Relaxed surfaces of Ni2Pd5O12 (P2/m)

Miller indices refer to the conventional cell with roughly a = 5.3 Å, b = 9.1 Å, c = 4.9 Å, beta = 112.3°. A slab's termination, or an adsorbate's site, needn't be the most stable one. Unless it was free, the lattice is the bulk crystal's, which may come from another functional.

A (001) slab (12 Ni, 72 O and 30 Pd atoms), relaxed in r2SCAN+U:
114
Lattice="10.4578 0 0 5.1498 9.1019 0 0 0 28.443" pbc="T T F"
Ni 5.186 9.04 7.399
O 6.056 7.547 8.337
O 0.988 1.242 8.443
O 14.04 8.853 8.443
O 6.198 1.283 8.536
O 8.793 2.854 8.494
O 6.137 4.298 8.531
O 11.439 4.339 8.536
O 3.545 5.83 8.546
O 8.844 5.877 8.531
O 8.788 8.888 8.546
O 3.577 2.83 8.583
O 11.383 7.382 8.583
Ni 7.066 5.816 9.414
Pd 7.073 2.825 9.488
Pd 9.666 4.337 9.488
Pd 4.405 7.357 9.507
Pd 7.035 8.891 9.507
Pd 4.476 1.307 9.555
Ni 9.682 1.33 9.561
Pd 1.819 2.824 9.552
Pd 4.46 4.34 9.57
Pd 12.266 5.85 9.555
Pd 9.634 7.357 9.57
Pd 12.254 8.909 9.552
O 2.717 1.288 10.537
O 7.958 1.373 10.548
O 5.333 2.825 10.537
O 10.494 2.852 10.548
O 2.651 4.317 10.549
O 5.346 5.936 10.513
O 10.523 5.851 10.537
O 7.808 7.372 10.513
O 13.148 7.372 10.537
O 10.545 8.92 10.549
O 8.006 4.205 10.576
O 5.356 8.749 10.582
Ni 8.823 2.803 11.869
Ni 6.194 7.311 11.855
O 9.66 1.368 13.119
O 7.013 5.908 13.127
O 4.519 1.221 13.244
O 1.9 2.73 13.223
O 7.184 2.72 13.216
O 4.491 4.242 13.225
O 9.703 4.188 13.216
O 12.32 5.77 13.244
O 4.528 7.258 13.199
O 9.704 7.282 13.225
O 7.06 8.735 13.199
O 12.296 8.792 13.223
Pd 2.761 1.202 14.22
Pd 8.002 1.21 14.222
Pd 5.397 2.742 14.224
Pd 10.614 2.733 14.222
Pd 2.751 4.247 14.222
Ni 7.98 4.248 14.239
Pd 5.347 5.76 14.222
Pd 10.563 5.755 14.224
Pd 7.961 7.285 14.222
Pd 13.202 7.29 14.22
Ni 5.328 8.797 14.205
Pd 10.557 8.799 14.222
O 0.974 1.224 15.228
O 6.258 1.214 15.221
O 3.64 2.723 15.201
O 6.247 4.31 15.245
O 11.469 4.253 15.221
O 3.604 5.764 15.22
O 8.78 5.787 15.245
O 11.445 7.275 15.201
O 8.816 8.803 15.22
O 14.063 8.857 15.228
O 8.956 2.575 15.325
O 6.295 7.138 15.317
Ni 9.793 1.141 16.574
Ni 7.114 5.734 16.589
O 2.825 1.118 17.905
O 8.123 1.091 17.895
O 10.658 2.57 17.895
O 5.442 2.654 17.905
O 2.763 4.124 17.894
O 7.952 4.296 17.861
O 5.5 5.673 17.93
O 10.618 5.673 17.905
O 7.962 7.109 17.93
O 13.243 7.193 17.905
O 10.657 8.728 17.894
O 5.303 8.84 17.867
Pd 6.339 1.119 18.89
Pd 3.683 2.636 18.887
Ni 8.934 2.613 18.881
Pd 11.512 4.136 18.89
Pd 6.273 4.154 18.935
Pd 3.674 5.687 18.872
Pd 8.903 5.688 18.935
Pd 11.5 7.195 18.887
Pd 8.848 8.705 18.872
Pd 1.086 1.118 18.955
Ni 6.242 7.229 19.029
Pd 14.1 8.707 18.955
O 4.581 1.113 19.86
O 9.823 1.089 19.949
O 1.96 2.66 19.906
O 4.52 4.157 19.897
O 12.383 5.663 19.86
O 4.464 7.168 19.911
O 9.763 7.215 19.897
O 7.171 8.747 19.911
O 12.327 8.705 19.906
O 7.17 2.701 19.999
O 9.726 4.192 19.999
O 7.252 5.497 20.106
Ni 8.123 4.004 21.044

A (131) slab (12 Ni, 72 O and 30 Pd atoms, net moment 1.7 μB), relaxed in r2SCAN+U:
114
Lattice="8.5611 0 0 -3.9376 12.5528 0 0 0 24.9576" pbc="T T F"
O 2.112 8.617 6.798
O -0.034 6.489 6.871
O 2.188 0.147 7.018
O 4.157 2.054 6.964
O 6.43 4.277 6.984
Pd 0.201 8.399 7.134
Pd 2.422 10.432 7.234
Ni 4.177 0.053 7.308
Pd 2.231 2.053 7.263
Pd 4.529 4.036 7.275
Pd -1.893 6.191 7.266
O 0.406 10.462 7.301
O 4.364 10.62 7.329
Ni -3.754 12.503 7.279
O 2.346 12.459 7.335
O 0.24 1.917 7.379
O 2.51 4.056 7.402
O 4.652 6.045 7.432
O -1.792 8.214 7.378
O 8.349 0.071 9.223
O 2.041 2.22 9.212
O 2.4 10.641 9.202
Pd 6.359 0.075 9.321
Pd 0.027 2.106 9.346
O 6.424 6.411 9.306
Ni 0.194 10.514 9.299
Ni 4.512 10.507 9.313
O 6.581 2.061 9.444
Pd 2.238 4.23 9.368
O 4.227 4.346 9.391
O 2.406 6.21 9.44
Pd 4.419 6.321 9.392
Pd -1.959 8.407 9.354
O 4.608 8.376 9.443
O 0.02 8.528 9.412
O -1.973 10.404 9.437
O 0.432 12.517 9.378
O 0.209 4.109 9.454
O 6.179 0.241 11.328
O 0.012 10.655 11.305
Pd 4.165 0.132 11.411
Pd 6.366 2.237 11.435
O -0.198 2.354 11.367
Pd -0.006 4.343 11.444
O 1.997 4.423 11.366
Pd 2.181 6.422 11.428
O 4.169 6.549 11.429
Ni 0.096 8.522 11.423
Ni 4.386 8.522 11.419
O -1.966 8.626 11.353
O 4.6 10.495 11.449
Pd -1.973 10.615 11.425
O 2.154 0.067 11.52
O 4.342 2.13 11.546
O 6.538 4.231 11.533
O 0.198 6.388 11.529
O 2.173 8.419 11.512
O 3.982 0.341 13.406
O 6.172 2.399 13.426
O 2.181 6.618 13.41
O 4.169 8.638 13.4
O -2.163 10.796 13.418
Pd 1.958 0.235 13.508
Pd 4.163 2.332 13.531
Pd 6.369 4.404 13.53
O -0.222 4.519 13.48
Ni -0.016 6.511 13.521
Ni 4.29 6.511 13.485
O 0.195 8.492 13.506
Pd 2.18 8.615 13.497
Pd 4.383 10.688 13.49
O 8.521 0.123 13.569
O 2.15 2.232 13.606
O 6.377 6.391 13.603
O 2.376 10.615 13.564
O 4.364 4.376 13.706
O 1.744 0.417 15.501
O 6.387 4.597 15.517
O 4.36 6.355 15.458
O -0.236 6.662 15.518
Pd -0.053 8.707 15.546
O 1.966 8.824 15.484
O 4.167 10.922 15.478
Pd 8.298 0.375 15.591
Pd 1.968 2.414 15.611
O 3.976 2.593 15.58
Ni 4.184 4.505 15.601
Pd 6.331 6.594 15.604
O 0.147 10.687 15.557
Pd 2.139 10.804 15.56
O 6.28 0.262 15.728
O -0.013 2.4 15.705
O 1.983 4.395 15.685
Ni -0.104 4.531 15.654
O -2.06 8.595 15.668
O 4.035 4.569 17.495
O -0.235 8.962 17.507
O 1.89 10.966 17.529
O 8.094 0.555 17.556
Ni 4.154 2.413 17.635
O 2.059 2.595 17.59
O 0.06 4.411 17.635
O 6.186 6.786 17.583
Pd 6.104 0.415 17.679
Ni -0.438 2.536 17.681
Pd 2.001 4.607 17.713
Pd -0.121 10.974 17.685
Pd -2.226 8.798 17.788
O 6.134 2.321 17.934
O 4.175 0.412 17.98
Pd 4.25 6.617 17.994
O -1.991 10.712 18.095
O 2.402 6.336 18.393
O 4.527 8.467 18.411

A (131) slab (12 Ni, 72 O and 30 Pd atoms), relaxed in r2SCAN+U:
114
Lattice="8.5611 0 0 -3.9376 12.5528 0 0 0 24.9576" pbc="T T F"
O -0.134 6.555 6.557
O 1.992 8.675 6.575
O 6.374 4.316 6.849
O 2.188 0.153 7.011
O 4.146 2.063 6.964
Pd 0.142 8.406 6.973
Pd -1.949 6.229 7.157
Pd 2.381 10.423 7.228
Ni 4.168 0.063 7.312
Pd 2.217 2.059 7.261
Pd 4.503 4.055 7.254
O 4.324 10.619 7.307
Ni -3.737 12.49 7.263
O 0.226 1.919 7.386
O 2.491 4.062 7.409
O 4.618 6.065 7.433
O -1.801 8.24 7.362
O 2.322 12.435 7.358
O 0.348 10.461 7.453
O 8.335 0.075 9.238
O 2.041 2.214 9.212
Pd 6.355 0.059 9.336
O 6.441 6.433 9.276
Pd -1.95 8.433 9.341
Ni 0.203 10.521 9.345
Ni 4.485 10.495 9.287
O 2.4 10.633 9.271
Pd 0.023 2.101 9.351
O 6.577 2.058 9.448
Pd 2.242 4.226 9.377
O 4.235 4.342 9.382
Pd 4.435 6.321 9.393
O 4.617 8.365 9.422
O -2.005 10.43 9.431
O 0.409 12.433 9.371
O 0.215 4.107 9.461
O 2.416 6.205 9.453
O 0.022 8.668 9.486
O 0.022 10.648 11.24
O 6.178 0.239 11.342
O -1.996 8.634 11.342
Pd 4.164 0.135 11.417
Pd 6.37 2.235 11.442
O -0.197 2.35 11.373
O 2.007 4.414 11.374
Pd 2.199 6.415 11.441
O 4.186 6.535 11.435
Ni 4.394 8.52 11.42
Pd -1.985 10.62 11.418
O 2.154 0.071 11.526
O 6.546 4.228 11.541
Pd 0.002 4.339 11.452
O 0.212 6.387 11.539
O 2.197 8.411 11.534
Ni 0.088 8.509 11.464
O 4.607 10.512 11.47
O 4.343 2.126 11.555
O 3.991 0.341 13.404
O 6.179 2.396 13.433
O 2.199 6.61 13.423
O 4.184 8.634 13.418
O -2.15 10.791 13.416
Pd 1.964 0.232 13.517
Pd 4.17 2.332 13.542
Pd 6.38 4.4 13.54
O -0.211 4.51 13.487
Ni 0.002 6.5 13.536
Ni 4.308 6.511 13.492
O 0.21 8.486 13.521
Pd 2.198 8.606 13.516
Pd 4.394 10.681 13.506
O -0.03 0.117 13.585
O 2.156 2.228 13.617
O 6.391 6.386 13.613
O 2.389 10.606 13.582
O 4.374 4.372 13.717
O 1.756 0.409 15.511
O 6.401 4.592 15.526
O 4.372 6.353 15.471
O -0.223 6.656 15.533
O 1.978 8.816 15.503
O 4.18 10.914 15.496
Pd 8.31 0.367 15.607
Pd 1.977 2.409 15.622
O 3.986 2.588 15.587
Ni 4.191 4.5 15.611
Pd 6.346 6.589 15.614
Pd -0.04 8.701 15.562
O 0.16 10.68 15.572
Pd 2.152 10.796 15.579
O 6.292 0.255 15.745
O -0.003 2.393 15.719
O 1.994 4.388 15.683
Ni -0.09 4.526 15.67
O -2.047 8.589 15.677
O 4.045 4.562 17.503
O -0.226 8.958 17.522
O 1.902 10.961 17.547
O 8.105 0.55 17.572
Ni 4.164 2.407 17.646
O 2.072 2.586 17.6
O 0.07 4.402 17.649
O 6.194 6.784 17.593
Pd 6.115 0.41 17.695
Ni -0.43 2.531 17.694
Pd 2.012 4.598 17.731
Pd -0.111 10.969 17.699
Pd -2.22 8.797 17.794
O 6.144 2.316 17.946
O 4.186 0.407 17.992
Pd 4.249 6.62 17.974
O -1.983 10.708 18.101
O 2.399 6.35 18.374
O 4.524 8.47 18.389

A (10-1) slab (12 Ni, 72 O and 30 Pd atoms, net moment 2 μB), relaxed in r2SCAN+U with the first 38 atoms held:
114
Lattice="5.8149 0 0 0 18.0677 0 0 0 25.2624" pbc="T T F"
O 1.026 1.462 11.417
O 0.967 4.517 11.439
O 1.026 7.571 11.417
O 1.026 10.496 11.417
O 0.967 13.551 11.439
O 1.026 16.605 11.417
Ni 2.571 0 11.575
Ni 5.478 0 11.575
Pd 5.478 2.991 11.575
Pd 5.478 6.043 11.575
Ni 2.571 9.034 11.575
Ni 5.478 9.034 11.575
Pd 5.478 12.025 11.575
Pd 5.478 15.077 11.575
O 4.116 1.462 11.732
O 4.175 4.517 11.71
O 4.116 7.571 11.732
O 4.116 10.496 11.732
O 4.175 13.551 11.71
O 4.116 16.605 11.732
O 2.637 0 13.64
O 5.265 3.017 13.581
O 5.265 6.017 13.581
O 2.637 9.034 13.64
O 5.265 12.051 13.581
O 5.265 15.051 13.581
Pd 3.94 1.513 13.713
Pd 3.94 4.517 13.713
Pd 3.94 7.52 13.713
Pd 3.94 10.547 13.713
Pd 3.94 13.551 13.713
Pd 3.94 16.554 13.713
O 5.243 0 13.786
O 2.616 3.017 13.845
O 2.616 6.017 13.845
O 5.243 9.034 13.786
O 2.616 12.051 13.845
O 2.616 15.051 13.845
O 3.984 1.29 7.021
O 4.017 4.518 7.026
O 3.992 7.747 7.025
O 3.992 10.321 7.025
O 4.017 13.55 7.026
O 3.984 16.778 7.021
Pd 2.859 2.978 7.297
Pd 2.865 6.057 7.291
Pd 2.865 12.01 7.291
Pd 2.859 15.089 7.297
Ni 2.73 0 7.352
Ni 5.465 0 7.4
O 1.415 1.365 7.447
O 1.427 7.667 7.447
Ni 2.735 9.034 7.351
Ni 5.467 9.034 7.398
O 1.427 10.401 7.447
O 1.415 16.703 7.447
O 1.555 4.518 7.455
O 1.555 13.55 7.455
O 5.707 0 9.398
Pd 1.208 1.508 9.439
O 2.526 2.994 9.378
Pd 1.234 4.517 9.441
O 2.527 6.034 9.393
Pd 1.213 7.525 9.439
O 5.71 9.034 9.397
Pd 1.213 10.542 9.439
O 2.527 12.034 9.393
Pd 1.234 13.55 9.441
O 2.526 15.073 9.378
Pd 1.208 16.56 9.439
O 2.517 0 9.514
O 2.521 9.034 9.515
O 5.706 3.015 9.561
O 5.709 6.019 9.561
O 5.709 12.049 9.561
O 5.706 15.053 9.561
O 3.746 1.459 15.691
O 3.716 4.517 15.718
O 3.747 7.575 15.691
O 3.747 10.492 15.691
O 3.716 13.551 15.718
O 3.746 16.609 15.691
Ni 2.379 0 15.861
Ni 5.263 0 15.875
Pd 2.413 2.993 15.864
Pd 2.413 6.041 15.864
Ni 2.38 9.034 15.861
Ni 5.264 9.034 15.875
Pd 2.413 12.026 15.864
Pd 2.413 15.075 15.864
O 1.007 1.489 16.025
O 1.12 4.517 15.994
O 1.007 7.545 16.025
O 1.007 10.523 16.025
O 1.12 13.551 15.994
O 1.007 16.579 16.025
O 2.126 0 17.893
O 5.385 0 17.869
O 2.192 3.002 17.861
O 2.192 6.032 17.861
O 2.125 9.034 17.893
O 5.384 9.034 17.869
O 2.192 12.036 17.861
O 2.192 15.065 17.861
Pd 0.849 1.513 17.982
Pd 0.832 4.517 17.986
Pd 0.849 7.52 17.982
Pd 0.849 10.547 17.982
Pd 0.832 13.551 17.986
Pd 0.849 16.554 17.982
O 5.48 3.027 18.272
O 5.48 6.007 18.271
O 5.48 12.06 18.271
O 5.48 15.041 18.272

A (100) slab (12 Ni, 72 O and 30 Pd atoms), relaxed in r2SCAN+U:
114
Lattice="10.1583 0 0 5.0791 9.0338 0 0 0 28.9705" pbc="T T F"
Ni 10.039 0 7.348
O 4.094 3.083 8.318
O 9.173 5.951 8.318
O 10.713 1.388 8.419
Pd 6.214 3.138 8.377
Pd 11.293 5.896 8.377
O 5.634 7.646 8.419
O 8.393 0 8.455
O 8.299 3.011 8.51
O 13.378 6.023 8.51
O 3.35 0 8.599
O 5.889 1.273 8.555
O 10.968 7.761 8.555
O 10.997 4.09 8.711
O 5.918 4.944 8.711
Ni 1.534 0 9.529
Pd 4.203 1.499 9.58
Pd 9.12 1.497 9.576
Pd 9.257 4.417 9.589
Pd 4.178 4.617 9.589
Pd 9.282 7.535 9.58
Pd 14.199 7.537 9.576
Ni 6.644 0 9.709
O 9.93 0 10.643
O 4.788 0 10.766
O 2.58 1.423 10.824
O 9.716 2.923 10.827
O 4.772 3.048 10.814
O 9.852 5.985 10.814
O 4.637 6.111 10.827
O 7.659 7.611 10.824
O 7.585 1.362 10.904
O 2.537 4.498 10.883
O 7.616 4.536 10.883
O 12.664 7.672 10.904
Ni 3.128 0 11.995
Pd 3.155 2.993 12.016
Pd 8.168 2.991 12.047
Pd 8.234 6.04 12.016
Pd 13.247 6.043 12.047
Ni 8.262 0 12.065
O 3.7 1.369 13.211
O 3.713 4.522 13.198
O 8.792 4.512 13.198
O 8.779 7.665 13.211
O 8.805 1.414 13.254
O 6.606 3.022 13.333
O 11.711 2.995 13.306
O 6.632 6.039 13.306
O 11.686 6.011 13.333
O 13.885 7.62 13.254
O 1.378 0 13.423
O 6.47 0 13.43
Ni 4.703 0 14.462
Ni 9.786 0 14.508
Pd 2.165 1.495 14.485
Pd 7.244 1.508 14.485
Pd 7.244 4.533 14.486
Pd 12.324 4.501 14.486
Pd 7.244 7.539 14.485
Pd 12.323 7.525 14.485
O 2.952 0 15.548
O 8.017 0 15.541
O 7.883 3.022 15.638
O 12.962 6.012 15.638
O 5.683 1.417 15.715
O 2.777 2.995 15.665
O 7.856 6.039 15.665
O 10.762 7.617 15.715
O 10.788 1.37 15.759
O 5.697 4.511 15.773
O 10.776 4.523 15.773
O 5.709 7.663 15.759
Ni 6.224 0 16.906
Pd 6.321 2.991 16.924
Pd 11.4 6.043 16.924
Ni 1.201 0 16.976
Pd 11.333 2.994 16.955
Pd 6.254 6.04 16.955
O 1.748 1.424 18.149
O 6.902 1.362 18.068
O 4.772 2.923 18.143
O 6.871 4.536 18.09
O 11.951 4.498 18.09
O 9.851 6.11 18.143
O 6.827 7.61 18.149
O 11.981 7.672 18.068
O 9.698 0 18.205
O 9.715 3.049 18.156
O 4.635 5.985 18.156
O 4.557 0 18.328
Ni 7.841 0 19.263
Ni 2.795 0 19.443
Pd 5.366 1.497 19.395
Pd 10.283 1.499 19.391
Pd 5.229 4.417 19.382
Pd 10.308 4.617 19.382
Pd 5.204 7.535 19.391
Pd 10.445 7.536 19.395
O 3.488 4.09 20.259
O 8.568 4.944 20.259
O 0.977 0 20.373
O 8.597 1.272 20.416
O 13.676 7.762 20.416
O 6.093 0 20.516
O 6.187 3.011 20.461
O 11.266 6.023 20.461
O 3.772 1.388 20.551
Pd 8.271 3.137 20.593
Pd 13.351 5.897 20.593
O 8.851 7.646 20.551
O 10.392 3.083 20.652
O 5.313 5.951 20.652
Ni 4.446 0 21.622

A (011) slab (12 Ni, 72 O and 30 Pd atoms), relaxed in r2SCAN+U with the first 44 atoms held:
114
Lattice="10.3638 0 0 1.9047 10.363 0 0 0 27.2761" pbc="T T F"
O 10.397 2.507 11.324
O 11.349 7.688 11.324
Ni 8.827 3.734 11.546
Ni 9.779 8.916 11.546
O 7.257 4.962 11.768
O 8.209 10.143 11.768
O 1.865 4.892 12.058
O 2.817 10.073 12.058
Pd 9.67 0.901 12.247
Pd 10.622 6.083 12.247
O 7.976 1.925 12.521
O 8.929 7.107 12.521
O 2.689 2.072 12.77
O 3.641 7.253 12.77
Pd 1.07 3.255 12.931
Pd 2.023 8.437 12.931
O 9.806 4.493 13.122
O 10.759 9.675 13.122
O 4.48 4.411 13.448
O 5.432 9.593 13.448
Pd 1.924 0.42 13.638
Ni 7.106 0.42 13.638
Pd 2.877 5.601 13.638
Ni 8.058 5.601 13.638
O 0.321 1.61 13.828
O 1.273 6.791 13.828
O 5.358 1.528 14.154
O 6.311 6.71 14.154
Pd 3.73 2.766 14.345
Pd 4.683 7.948 14.345
O 2.112 3.949 14.506
O 3.064 9.131 14.506
O 7.188 4.096 14.755
O 8.141 9.277 14.755
Pd 5.495 5.12 15.029
Pd 6.447 10.302 15.029
O 2.936 1.129 15.218
O 3.888 6.311 15.218
O 7.908 1.06 15.508
O 8.86 6.241 15.508
Ni 6.338 2.287 15.73
Ni 7.29 7.468 15.73
O 4.768 3.514 15.952
O 5.72 8.696 15.952
O 2.477 3.908 7.252
O 3.429 9.089 7.252
Ni 11.134 4.699 7.802
Ni 12.086 9.881 7.802
O 3.379 1.067 7.936
O 4.331 6.249 7.936
Pd 1.721 2.187 7.956
Pd 2.673 7.369 7.956
O 10.315 3.084 8.083
O 11.267 8.265 8.083
O 5.125 3.496 8.634
O 6.077 8.677 8.634
Pd 3.493 4.633 8.819
Pd 4.445 9.815 8.819
O 0.814 0.653 8.901
O 1.767 5.834 8.901
O 5.996 0.659 9.275
O 6.948 5.84 9.275
Pd 4.367 1.827 9.497
Ni 9.676 1.957 9.505
Pd 5.32 7.009 9.497
Ni 10.628 7.139 9.505
O 2.779 3.003 9.728
O 3.731 8.184 9.728
O 7.854 2.963 9.953
O 8.806 8.145 9.953
Pd 6.2 4.196 10.182
Pd 7.152 9.377 10.182
O 3.641 0.184 10.387
O 4.594 5.366 10.387
O 8.74 0.372 10.546
O 9.693 5.554 10.546
Pd 7.028 1.381 10.84
Pd 7.98 6.562 10.84
O 5.427 2.558 11.063
O 6.379 7.739 11.063
O 9.734 3.435 16.217
O 10.686 8.616 16.217
Pd 8.139 4.628 16.432
Pd 9.091 9.81 16.432
O 5.484 0.484 16.714
O 6.437 5.665 16.714
O 0.21 0.583 16.906
O 1.162 5.765 16.906
Pd 8.965 1.79 17.095
Pd 9.917 6.972 17.095
O 7.33 3.044 17.316
O 8.282 8.225 17.316
O 1.978 2.912 17.529
O 2.931 8.093 17.529
Pd 10.782 4.124 17.784
Ni 5.465 4.236 17.78
Pd 11.735 9.305 17.784
Ni 6.417 9.418 17.78
O 8.229 0.144 18.002
O 9.181 5.326 18.002
O 2.926 0.057 18.432
O 3.879 5.238 18.432
Pd 1.303 1.281 18.47
Pd 2.256 6.462 18.47
O 10.026 2.465 18.646
O 10.979 7.646 18.646
O 4.825 2.896 18.983
O 5.777 8.078 18.983
Pd 3.087 3.621 19.217
Pd 4.039 8.803 19.217
O 1.459 4.827 19.352
O 2.412 10.008 19.352
O 2.252 2.06 19.989
O 3.205 7.242 19.989

A (31-3) slab (16 Ni, 96 O and 40 Pd atoms), relaxed in r2SCAN+U:
152
Lattice="5.8149 0 0 2.7392 27.437 0 0 0 25.4022" pbc="T T F"
O 5.154 23.876 6.398
O 4.957 13.317 7.291
O 5.304 20.988 7.32
O 1.135 10.109 7.366
O 5.851 26.737 7.374
Pd 6.161 11.89 7.476
Pd 4.204 22.565 7.457
Pd 4.646 25.33 7.514
O 1.176 7.571 7.664
O 4.226 10.049 7.721
O 3.016 24.196 7.728
Ni 5.679 8.851 7.813
Ni 2.626 8.857 7.894
O 4.45 7.463 8.148
O 1.297 4.426 8.206
Pd 5.913 5.953 8.23
Pd 4.284 19.674 8.245
O 2.927 21.18 8.182
O 3.061 18.188 8.61
O 5.596 18.219 8.614
O 1.289 1.277 8.744
Pd 5.968 2.959 8.728
O 4.625 4.456 8.671
Pd 4.365 16.682 8.772
O 5.604 15.216 8.899
O 3.05 15.181 9.042
Ni 2.904 0.128 9.133
O 4.561 1.418 9.149
Pd 4.388 13.693 9.171
Ni 0.05 0.071 9.288
O 4.035 26.151 9.266
O 5.61 12.089 9.384
O 2.968 12.234 9.499
Pd 4.222 10.676 9.61
O 7.3 26.128 9.588
Pd 2.798 24.514 9.683
O 4.061 22.982 9.812
O 2.898 9.188 9.887
O 5.545 9.219 9.933
Pd 4.252 7.724 10.127
Pd 2.789 21.506 10.146
O 7.312 23.031 10.054
O 4.151 19.961 10.222
O 5.604 6.281 10.322
O 2.954 6.253 10.488
O 7.249 19.996 10.537
Pd 4.329 4.787 10.622
Ni 2.78 18.52 10.62
Ni 5.718 18.56 10.573
O 4.119 17.025 10.692
O 5.644 3.307 10.821
O 2.993 3.324 10.958
Pd 2.734 15.533 11.024
O 7.214 17.103 10.956
Pd 4.324 1.843 11.094
O 2.998 0.36 11.238
O 4.019 14.009 11.153
O 5.626 0.358 11.403
O 1.427 14.054 11.381
Pd 2.732 12.525 11.487
O 4.093 10.995 11.589
Pd 7.041 26.31 11.558
O 2.552 24.811 11.686
O 1.376 11.023 11.9
O 5.723 24.84 11.92
Ni 2.738 9.575 11.99
Ni 5.637 9.582 11.953
Pd 7.054 23.339 12.037
O 4.094 8.117 12.069
O 2.555 21.826 12.15
O 1.369 8.168 12.351
O 5.728 21.872 12.389
Pd 2.731 6.624 12.458
Pd 7.039 20.358 12.482
O 4.039 5.12 12.607
O 5.718 18.851 12.616
O 1.442 5.139 12.792
O 2.503 18.846 12.784
Pd 2.749 3.635 12.941
Pd 6.997 17.338 12.918
O 4.112 2.091 13.047
O 2.493 15.824 13.01
O 5.666 15.87 13.249
O 1.386 2.142 13.33
Ni 2.743 0.684 13.409
Ni 5.659 0.677 13.446
Pd 6.982 14.357 13.363
O 2.497 12.856 13.479
O 6.844 26.673 13.499
O 5.669 12.885 13.713
Pd 1.179 11.386 13.841
O 4.127 26.701 13.81
Pd 5.488 25.172 13.913
O 5.67 9.901 13.995
O 6.793 23.642 14.018
O 2.482 9.899 14.161
O 4.201 23.687 14.247
Pd 1.157 8.416 14.305
O 2.487 6.935 14.44
O 6.822 20.593 14.443
Pd 5.486 22.164 14.376
O 5.651 6.952 14.577
O 4.101 20.671 14.708
Pd 1.151 5.472 14.777
Ni 2.503 19.136 14.827
Ni 5.441 19.176 14.78
O 2.526 4.006 14.91
O 6.787 17.7 14.863
O 5.691 3.978 15.077
O 4.07 17.735 15.178
Pd 1.229 2.535 15.272
O 6.723 14.665 15.346
Pd 5.432 16.19 15.254
O 5.75 1.04 15.466
O 2.583 1.071 15.512
O 4.159 14.714 15.587
Pd 5.422 13.182 15.716
O 6.735 11.567 15.811
Pd 3.998 27.02 15.789
O 5.252 25.462 15.9
O 2.61 25.606 16.015
Ni 5.431 10.188 16.11
O 4.185 11.545 16.133
O 0.919 8.841 16.25
Pd 3.832 24.003 16.228
Ni 2.577 10.131 16.266
O 5.171 22.515 16.358
O 2.617 22.48 16.501
Pd 3.856 21.014 16.628
O 0.855 5.803 16.727
Pd 5.328 7.3 16.671
O 4.191 8.982 16.655
O 2.625 19.476 16.786
O 5.16 19.508 16.79
Pd 5.382 4.306 17.168
O 4.183 5.833 17.192
O 5.294 16.516 17.217
Pd 3.937 18.022 17.155
O 1.03 2.796 17.251
Ni 2.854 1.402 17.505
Ni 5.616 1.408 17.585
O 1.255 0.21 17.678
O 4.304 2.688 17.735
O 5.204 13.499 17.672
Pd 3.574 12.366 17.885
Pd 4.017 15.131 17.942
Pd 7.874 25.806 17.923
O 4.345 0.15 18.033
O 2.37 10.959 18.025
O 2.917 16.708 18.08
O 3.263 24.379 18.109
O 3.066 13.82 19.001
